Relaxed surfaces of Mg3Sn2O7 (Cmc21)

Miller indices refer to the conventional cell with roughly a = 18.6 Å, b = 5.4 Å, c = 5.5 Å. A slab's termination, or an adsorbate's site, needn't be the most stable one. Unless it was free, the lattice is the bulk crystal's, which may come from another functional.

A (100) slab (12 Mg, 28 O and 8 Sn atoms), relaxed in r2SCAN with the first 20 atoms held:
48
Lattice="5.3121 0 0 0 5.4206 0 0 0 31.1504" pbc="T T F"
O 2.183 1.087 12.393
O 3.129 3.797 12.393
Sn 3.972 0.191 12.916
Sn 1.34 2.902 12.916
O 4.945 1.881 13.499
O 0.367 4.591 13.499
Mg 1.408 0.508 14.659
Mg 3.904 3.218 14.659
O 2.022 2.496 14.794
O 3.29 5.206 14.794
O 4.678 2.496 16.356
O 0.634 5.206 16.356
Mg 4.064 0.508 16.491
Mg 1.248 3.218 16.491
O 2.289 1.881 17.651
O 3.023 4.591 17.651
Sn 1.316 0.191 18.235
Sn 3.996 2.902 18.235
O 4.839 1.087 18.757
O 0.473 3.797 18.757
O 2.083 2.36 7.218
O 3.229 5.07 7.218
Mg 1.501 0.499 7.468
Mg 3.811 3.21 7.468
O 4.971 1.815 8.368
O 0.341 4.526 8.368
Sn 3.964 0.161 9.009
Sn 1.349 2.871 9.009
O 2.145 1.004 9.579
O 3.167 3.714 9.579
O 4.657 0.652 10.966
Mg 4.051 2.675 11.013
O 0.655 3.363 10.966
Mg 1.261 5.386 11.013
Mg 1.395 2.675 20.138
Mg 3.917 5.386 20.138
O 2.001 0.652 20.184
O 3.311 3.363 20.184
O 4.801 1.004 21.571
O 0.511 3.714 21.571
Sn 1.308 0.161 22.141
Sn 4.005 2.871 22.141
O 2.315 1.815 22.782
O 2.997 4.526 22.782
Mg 4.157 0.499 23.683
Mg 1.155 3.21 23.683
O 4.739 2.36 23.932
O 0.573 5.07 23.932

A (001) slab (12 Mg, 28 O and 8 Sn atoms), relaxed in r2SCAN with the first 20 atoms held:
48
Lattice="5.3121 0 0 -2.6561 9.1964 0 0 0 24.3673" pbc="T T F"
O 2.022 3.817 10.486
O -0.634 5.379 10.486
Mg 4.04 0 10.688
Sn 1.34 1.939 10.891
Sn -1.316 7.258 10.891
Mg 3.904 3.682 11.207
Mg 1.248 5.514 11.207
O 0.651 0 11.366
O 3.129 1.416 11.787
O 0.473 7.78 11.787
O 0.367 2.522 12.581
O 3.023 6.674 12.581
O 3.29 3.817 13.196
O 0.634 5.379 13.196
Mg 1.272 0 13.399
Sn 3.972 1.939 13.601
Sn 1.316 7.258 13.601
Mg 1.408 3.682 13.918
Mg -1.248 5.514 13.918
O 4.661 0 14.076
O 0.41 1.978 7.272
O 3.066 7.219 7.272
O 3.28 3.779 7.791
O 0.624 5.417 7.791
Mg 1.059 0 8.007
Mg 1.375 3.606 8.134
Mg -1.281 5.591 8.134
Sn 4.023 2.012 8.27
Sn 1.367 7.184 8.27
O 4.502 0 8.713
O 2.216 1.383 9.083
O -0.44 7.813 9.083
O -0.414 2.448 10.015
O 2.242 6.748 10.015
O 2.156 1.469 14.49
O -0.501 7.727 14.49
O -0.334 2.537 15.349
O 2.322 6.659 15.349
O 1.815 3.871 16.138
O -0.841 5.325 16.138
Sn 1.351 1.831 16.283
Sn -1.305 7.366 16.283
Mg 3.943 0 16.507
Mg 3.72 3.522 16.477
Mg 1.064 5.674 16.477
O 0.568 0 16.814
O 3.106 1.678 17.201
O 0.45 7.519 17.201

A (010) slab (24 Mg, 56 O and 16 Sn atoms), relaxed in r2SCAN with the first 40 atoms held:
96
Lattice="5.4206 0 0 0 18.3928 0 0 0 24.2104" pbc="T T F"
O 5.206 3.817 10.083
O 3.376 9.196 10.1
O 5.206 14.576 10.083
Mg 3.218 3.682 10.697
Mg 5.409 9.196 10.721
Mg 3.218 14.711 10.697
Mg 2.699 0 10.833
Sn 0.191 1.939 10.765
Sn 2.902 7.258 10.789
Sn 2.902 11.135 10.789
Sn 0.191 16.454 10.765
Mg 0.508 5.514 10.857
Mg 0.508 12.879 10.857
O 0.666 0 11.455
O 2.496 5.379 11.471
O 2.496 13.013 11.471
O 1.087 7.78 11.632
O 1.087 10.613 11.632
O 1.881 2.522 11.738
O 1.881 15.871 11.738
O 4.591 2.522 12.472
O 4.591 15.871 12.472
O 3.797 7.78 12.578
O 3.797 10.613 12.578
O 5.206 5.379 12.739
O 5.206 13.013 12.739
O 3.376 0 12.756
Mg 5.409 0 13.377
Sn 2.902 1.939 13.445
Mg 3.218 5.514 13.353
Sn 0.191 7.258 13.421
Sn 0.191 11.135 13.421
Mg 3.218 12.879 13.353
Sn 2.902 16.454 13.445
Mg 0.508 3.682 13.513
Mg 2.699 9.196 13.489
Mg 0.508 14.711 13.513
O 2.496 3.817 14.127
O 0.666 9.196 14.111
O 2.496 14.576 14.127
O 2.469 0 7.239
O 4.841 1.878 7.314
O 4.841 16.514 7.314
O 3.728 7.591 7.386
O 3.728 10.802 7.386
O 5.182 5.299 7.5
O 5.182 13.093 7.5
Mg 0.463 0 7.792
Mg 3.199 5.587 7.871
Mg 3.199 12.806 7.871
Sn 3.061 1.771 8.123
Mg 0.407 3.526 8.143
Mg 2.876 9.196 8.096
Mg 0.407 14.867 8.143
Sn 3.061 16.622 8.123
Sn 0.08 7.163 8.163
Sn 0.08 11.23 8.163
O 2.495 3.738 8.295
O 2.495 14.654 8.295
O 0.772 9.196 8.494
O 1.249 1.446 9.09
O 1.824 6.581 9.082
O 1.824 11.812 9.082
O 1.249 16.946 9.09
O 3.783 1.453 9.999
O 4.645 6.756 9.955
O 4.645 11.636 9.955
O 3.783 16.94 9.999
O 1.073 1.453 14.211
O 1.073 16.94 14.211
O 1.934 6.756 14.255
O 1.934 11.636 14.255
O 3.959 1.446 15.121
O 4.535 6.581 15.129
O 4.535 11.812 15.129
O 3.959 16.946 15.121
O 3.482 9.196 15.716
O 5.205 3.738 15.916
O 5.205 14.654 15.916
Sn 2.79 7.163 16.048
Sn 2.79 11.23 16.048
Sn 0.351 1.771 16.088
Mg 3.118 3.526 16.067
Mg 0.165 9.196 16.114
Mg 3.118 14.867 16.067
Sn 0.351 16.622 16.088
Mg 0.489 5.587 16.339
Mg 0.489 12.806 16.339
Mg 3.173 0 16.419
O 2.472 5.299 16.71
O 2.472 13.093 16.71
O 1.018 7.591 16.825
O 1.018 10.802 16.825
O 2.131 1.878 16.896
O 2.131 16.514 16.896
O 5.179 0 16.971

A (110) slab (18 Mg, 42 O and 12 Sn atoms), relaxed in r2SCAN with the first 32 atoms held:
72
Lattice="5.4206 0 0 0 9.5723 0 0 0 29.4616" pbc="T T F"
Mg 0.508 4.17 11.542
O 1.881 1.051 11.559
O 3.376 7.918 11.836
Sn 2.902 5.864 11.961
O 2.496 3.87 12.094
O 4.591 0.847 12.264
Mg 5.409 7.745 12.433
O 1.087 6.132 12.916
Sn 2.902 0.017 13.037
O 5.206 3.518 13.313
Mg 0.508 1.673 13.586
O 1.087 8.853 13.702
O 3.797 5.869 13.824
Mg 3.218 3.478 13.94
O 2.496 1.632 14.213
Sn 0.191 5.133 14.489
O 3.797 8.591 14.61
Mg 2.699 6.977 15.093
O 1.881 4.303 15.262
O 5.206 1.28 15.431
Sn 0.191 8.859 15.565
O 0.666 6.805 15.69
Mg 3.218 0.98 15.984
O 4.591 4.099 15.967
Mg 0.508 2.696 16.646
O 1.881 9.149 16.662
O 3.376 6.444 16.94
Sn 2.902 4.39 17.064
O 2.496 2.396 17.198
O 4.591 8.946 17.367
Mg 5.409 6.271 17.537
O 1.087 4.658 18.019
O 3.88 0.554 6.662
Mg 5.045 8.859 7.651
Sn 2.811 1.261 8.048
O 1.296 7.933 8.149
O 5.325 4.842 8.246
O 0.849 1.102 8.444
O 3.998 7.256 8.56
Mg 0.628 3.164 8.694
O 2.669 3.113 8.872
Mg 3.467 5.084 8.909
Sn 0.313 6.575 9.24
O 3.753 0.331 9.558
Mg 2.684 8.108 9.757
O 1.993 5.808 10.105
O 5.22 2.689 10.398
Sn 0.199 0.665 10.498
O 0.68 8.276 10.667
O 4.602 5.532 10.815
Mg 3.269 2.426 10.953
Sn 2.99 8.062 18.214
Mg 0.697 0.167 18.393
O 5.297 1.978 18.437
O 1.09 7.537 18.673
Mg 3.297 2.036 19.001
O 3.756 4.21 18.988
O 2.537 0.153 19.389
Sn 0.227 3.707 19.604
O 4.029 6.915 19.595
O 1.826 2.654 20.356
Sn 0.394 7.299 20.565
O 0.761 5.318 20.72
Mg 2.813 5.749 20.834
O 4.674 2.417 21.022
O 5.114 9.125 20.978
Mg 0.722 1.155 21.295
Mg 3.161 9.151 21.267
O 2.124 7.531 21.484
Sn 3.017 2.868 22
O 2.373 1.06 22.422
O 3.242 4.685 22.412
